Relaxed structures from a DFT study of CCCHCO adsorbed on Mo(110)

They can include metastable forms and reference structures, such as a clean host or a free molecule. Learned potentials proposed many of the starting structures, and made any amorphous part.

A slab (C4HMo64O), relaxed in rev-vdW-DF2 with the first 32 atoms held:
70
Lattice="10.9074 0 0 -3.6358 10.2836 0 0 0 22.5" pbc="T T F"
Mo 0 0 6
Mo 2.727 0 6
Mo 5.454 0 6
Mo 8.181 0 6
Mo -0.909 2.571 6
Mo 1.818 2.571 6
Mo 4.545 2.571 6
Mo 7.272 2.571 6
Mo -1.818 5.142 6
Mo 0.909 5.142 6
Mo 3.636 5.142 6
Mo 6.363 5.142 6
Mo -2.727 7.713 6
Mo 0 7.713 6
Mo 2.727 7.713 6
Mo 5.454 7.713 6
Mo 0.909 1.285 8.226
Mo 3.636 1.285 8.226
Mo 6.363 1.285 8.226
Mo 9.089 1.285 8.226
Mo 0 3.856 8.226
Mo 2.727 3.856 8.226
Mo 5.454 3.856 8.226
Mo 8.181 3.856 8.226
Mo -0.909 6.427 8.226
Mo 1.818 6.427 8.226
Mo 4.545 6.427 8.226
Mo 7.272 6.427 8.226
Mo -1.818 8.998 8.226
Mo 0.909 8.998 8.226
Mo 3.636 8.998 8.226
Mo 6.363 8.998 8.226
Mo 9.997 2.528 10.445
Mo 3.645 5.171 10.433
Mo 2.745 7.733 10.437
Mo 7.257 10.256 10.432
Mo 2.71 0.014 10.489
Mo 5.444 0.007 10.458
Mo 1.806 2.559 10.493
Mo 4.543 2.572 10.469
Mo 7.269 2.571 10.463
Mo -1.814 5.137 10.476
Mo 0.915 5.145 10.467
Mo 6.361 5.142 10.455
Mo -2.725 7.712 10.471
Mo 0.007 7.708 10.464
Mo 5.458 7.708 10.468
Mo 4.538 10.281 10.464
Mo 6.342 1.288 12.609
Mo 9.149 1.305 12.595
Mo 2.771 3.845 12.638
Mo -0.096 3.877 12.602
Mo 5.45 3.854 12.612
Mo 8.137 3.859 12.597
Mo 4.579 6.423 12.593
Mo 7.253 6.427 12.612
Mo 1.839 6.456 12.625
Mo -1.831 8.977 12.585
Mo 0.9 9.001 12.602
Mo 3.622 8.985 12.58
Mo 6.361 9.027 12.594
Mo 3.73 1.179 12.728
Mo 0.91 1.336 12.739
Mo -0.984 6.48 12.729
C 0.33 5.562 13.973
C 1.399 4.711 14.136
C 1.925 2.434 14.229
O 2.488 1.237 14.474
C 2.108 3.682 14.862
H 2.782 3.858 15.706

A slab (C4HMo64O), relaxed in rev-vdW-DF2 with the first 32 atoms held:
70
Lattice="10.9074 0 0 -3.6358 10.2836 0 0 0 22.5" pbc="T T F"
Mo 0 0 6
Mo 2.727 0 6
Mo 5.454 0 6
Mo 8.181 0 6
Mo -0.909 2.571 6
Mo 1.818 2.571 6
Mo 4.545 2.571 6
Mo 7.272 2.571 6
Mo -1.818 5.142 6
Mo 0.909 5.142 6
Mo 3.636 5.142 6
Mo 6.363 5.142 6
Mo -2.727 7.713 6
Mo 0 7.713 6
Mo 2.727 7.713 6
Mo 5.454 7.713 6
Mo 0.909 1.285 8.226
Mo 3.636 1.285 8.226
Mo 6.363 1.285 8.226
Mo 9.089 1.285 8.226
Mo 0 3.856 8.226
Mo 2.727 3.856 8.226
Mo 5.454 3.856 8.226
Mo 8.181 3.856 8.226
Mo -0.909 6.427 8.226
Mo 1.818 6.427 8.226
Mo 4.545 6.427 8.226
Mo 7.272 6.427 8.226
Mo -1.818 8.998 8.226
Mo 0.909 8.998 8.226
Mo 3.636 8.998 8.226
Mo 6.363 8.998 8.226
Mo 3.657 5.184 10.411
Mo 2.743 7.732 10.438
Mo 7.256 10.273 10.44
Mo 2.719 0.014 10.468
Mo 5.443 0.01 10.462
Mo 8.173 0.001 10.466
Mo 1.808 2.581 10.494
Mo 4.549 2.577 10.466
Mo 7.274 2.567 10.465
Mo 9.998 2.552 10.454
Mo -1.797 5.125 10.495
Mo 0.916 5.137 10.494
Mo 6.37 5.141 10.454
Mo 0.015 7.715 10.466
Mo 5.462 7.724 10.454
Mo 8.172 7.717 10.45
Mo 0.848 1.243 12.616
Mo 6.334 1.294 12.604
Mo 9.119 1.29 12.604
Mo 5.475 3.837 12.614
Mo 8.201 3.842 12.595
Mo 2.835 3.902 12.619
Mo 4.575 6.426 12.588
Mo 7.216 6.424 12.618
Mo -1.838 8.966 12.592
Mo 0.88 9.019 12.589
Mo 3.614 8.974 12.579
Mo 6.351 8.991 12.588
Mo 3.656 1.197 12.709
Mo 1.846 6.394 12.659
Mo -1.039 6.511 12.676
Mo -0.029 3.839 12.832
C 0.271 5.762 13.997
C 2.047 2.668 14.141
C 1.302 4.878 14.251
O 2.203 1.356 14.365
C 1.203 3.567 14.856
H 0.628 3.348 15.765

A slab (C4HMo64O), relaxed in rev-vdW-DF2 with the first 32 atoms held:
70
Lattice="10.9074 0 0 -3.6358 10.2836 0 0 0 22.5" pbc="T T F"
Mo 0 0 6
Mo 2.727 0 6
Mo 5.454 0 6
Mo 8.181 0 6
Mo -0.909 2.571 6
Mo 1.818 2.571 6
Mo 4.545 2.571 6
Mo 7.272 2.571 6
Mo -1.818 5.142 6
Mo 0.909 5.142 6
Mo 3.636 5.142 6
Mo 6.363 5.142 6
Mo -2.727 7.713 6
Mo 0 7.713 6
Mo 2.727 7.713 6
Mo 5.454 7.713 6
Mo 0.909 1.285 8.226
Mo 3.636 1.285 8.226
Mo 6.363 1.285 8.226
Mo 9.089 1.285 8.226
Mo 0 3.856 8.226
Mo 2.727 3.856 8.226
Mo 5.454 3.856 8.226
Mo 8.181 3.856 8.226
Mo -0.909 6.427 8.226
Mo 1.818 6.427 8.226
Mo 4.545 6.427 8.226
Mo 7.272 6.427 8.226
Mo -1.818 8.998 8.226
Mo 0.909 8.998 8.226
Mo 3.636 8.998 8.226
Mo 6.363 8.998 8.226
Mo 9.977 2.529 10.411
Mo 2.743 7.724 10.439
Mo 7.255 10.264 10.438
Mo 1.811 2.575 10.494
Mo 4.524 2.587 10.495
Mo 7.264 2.571 10.454
Mo 0.919 5.132 10.494
Mo 6.36 5.146 10.465
Mo 9.086 5.135 10.466
Mo 3.636 5.16 10.454
Mo -2.716 7.703 10.462
Mo 0.008 7.699 10.468
Mo 5.462 7.712 10.466
Mo -0.924 10.281 10.466
Mo 1.827 10.279 10.45
Mo 4.537 10.273 10.454
Mo 6.419 1.289 12.618
Mo 9.06 1.287 12.587
Mo -0.108 3.811 12.619
Mo 5.433 3.871 12.595
Mo 8.16 3.876 12.614
Mo 4.516 6.423 12.604
Mo 7.3 6.419 12.604
Mo 1.879 6.469 12.616
Mo -1.789 8.977 12.588
Mo 0.928 9.031 12.593
Mo 3.648 9.005 12.588
Mo 6.386 9.022 12.579
Mo 3.766 1.202 12.676
Mo 0.881 1.32 12.66
Mo -0.928 6.515 12.708
Mo 2.756 3.874 12.832
C 2.457 1.949 13.998
C 0.682 5.044 14.14
C 1.427 2.834 14.252
O 0.525 6.356 14.364
C 1.527 4.145 14.856
H 2.103 4.367 15.764

A slab (C4HMo64O), relaxed in rev-vdW-DF2 with the first 32 atoms held:
70
Lattice="10.9074 0 0 -3.6358 10.2836 0 0 0 22.5" pbc="T T F"
Mo 0 0 6
Mo 2.727 0 6
Mo 5.454 0 6
Mo 8.181 0 6
Mo -0.909 2.571 6
Mo 1.818 2.571 6
Mo 4.545 2.571 6
Mo 7.272 2.571 6
Mo -1.818 5.142 6
Mo 0.909 5.142 6
Mo 3.636 5.142 6
Mo 6.363 5.142 6
Mo -2.727 7.713 6
Mo 0 7.713 6
Mo 2.727 7.713 6
Mo 5.454 7.713 6
Mo 0.909 1.285 8.226
Mo 3.636 1.285 8.226
Mo 6.363 1.285 8.226
Mo 9.089 1.285 8.226
Mo 0 3.856 8.226
Mo 2.727 3.856 8.226
Mo 5.454 3.856 8.226
Mo 8.181 3.856 8.226
Mo -0.909 6.427 8.226
Mo 1.818 6.427 8.226
Mo 4.545 6.427 8.226
Mo 7.272 6.427 8.226
Mo -1.818 8.998 8.226
Mo 0.909 8.998 8.226
Mo 3.636 8.998 8.226
Mo 6.363 8.998 8.226
Mo 5.458 0.005 10.448
Mo 0.91 5.171 10.431
Mo 2.717 7.722 10.448
Mo 5.438 7.678 10.441
Mo -0.89 10.279 10.442
Mo -0.903 2.565 10.478
Mo 1.819 2.612 10.462
Mo 4.553 2.572 10.457
Mo 7.285 2.567 10.465
Mo -1.817 5.148 10.472
Mo 3.636 5.139 10.476
Mo 6.374 5.126 10.455
Mo -0.006 7.724 10.456
Mo 8.159 7.72 10.499
Mo 4.537 10.272 10.454
Mo 7.272 10.269 10.49
Mo 4.491 6.415 12.544
Mo 1.049 1.254 12.576
Mo 3.652 1.274 12.606
Mo 6.382 1.299 12.598
Mo 2.74 3.846 12.584
Mo 5.475 3.863 12.604
Mo 8.134 3.926 12.631
Mo -0.893 6.425 12.614
Mo 1.784 6.405 12.596
Mo 0.916 9.007 12.6
Mo 3.589 9.013 12.609
Mo 9.06 1.33 12.656
Mo -0.035 3.851 12.704
Mo 7.357 6.41 12.7
Mo -1.784 8.958 12.72
Mo 6.234 8.989 12.658
C -0.327 2.329 14.041
C -0.231 1.032 14.349
O 6.977 7.717 14.331
C 7.634 8.95 14.29
C 6.804 10.007 14.829
H 6.072 9.804 15.622

A slab (C4HMo64O), relaxed in rev-vdW-DF2 with the first 32 atoms held:
70
Lattice="10.9074 0 0 -3.6358 10.2836 0 0 0 22.5" pbc="T T F"
Mo 0 0 6
Mo 2.727 0 6
Mo 5.454 0 6
Mo 8.181 0 6
Mo -0.909 2.571 6
Mo 1.818 2.571 6
Mo 4.545 2.571 6
Mo 7.272 2.571 6
Mo -1.818 5.142 6
Mo 0.909 5.142 6
Mo 3.636 5.142 6
Mo 6.363 5.142 6
Mo -2.727 7.713 6
Mo 0 7.713 6
Mo 2.727 7.713 6
Mo 5.454 7.713 6
Mo 0.909 1.285 8.226
Mo 3.636 1.285 8.226
Mo 6.363 1.285 8.226
Mo 9.089 1.285 8.226
Mo 0 3.856 8.226
Mo 2.727 3.856 8.226
Mo 5.454 3.856 8.226
Mo 8.181 3.856 8.226
Mo -0.909 6.427 8.226
Mo 1.818 6.427 8.226
Mo 4.545 6.427 8.226
Mo 7.272 6.427 8.226
Mo -1.818 8.998 8.226
Mo 0.909 8.998 8.226
Mo 3.636 8.998 8.226
Mo 6.363 8.998 8.226
Mo 2.749 0.005 10.448
Mo 5.466 0.032 10.422
Mo 1.822 2.569 10.445
Mo 0 0 10.474
Mo 8.171 0.005 10.451
Mo -0.911 2.574 10.455
Mo 4.55 2.578 10.462
Mo 7.277 2.574 10.461
Mo 0.916 5.149 10.473
Mo 3.64 5.147 10.453
Mo 6.366 5.127 10.45
Mo 9.078 5.137 10.451
Mo -2.723 7.708 10.494
Mo -0.014 7.719 10.5
Mo 2.718 7.724 10.469
Mo 5.454 7.701 10.478
Mo 0.905 1.293 12.604
Mo 3.646 1.265 12.575
Mo 6.344 1.261 12.591
Mo 9.06 1.303 12.611
Mo 0 3.793 12.574
Mo 2.729 3.838 12.602
Mo 8.176 3.824 12.607
Mo 5.472 3.879 12.58
Mo 4.513 6.439 12.598
Mo 3.59 8.981 12.62
Mo 1.903 6.3 12.698
Mo -0.873 6.367 12.684
Mo 7.358 6.428 12.68
Mo 0.894 8.949 12.677
Mo -1.898 9.139 12.729
Mo 6.219 9.068 12.694
C 7.488 8.141 13.969
C -2.181 7.532 14.211
C 0.268 7.662 14.17
O 0.583 6.354 14.389
C -1.002 8.212 14.694
H -1.044 8.922 15.529
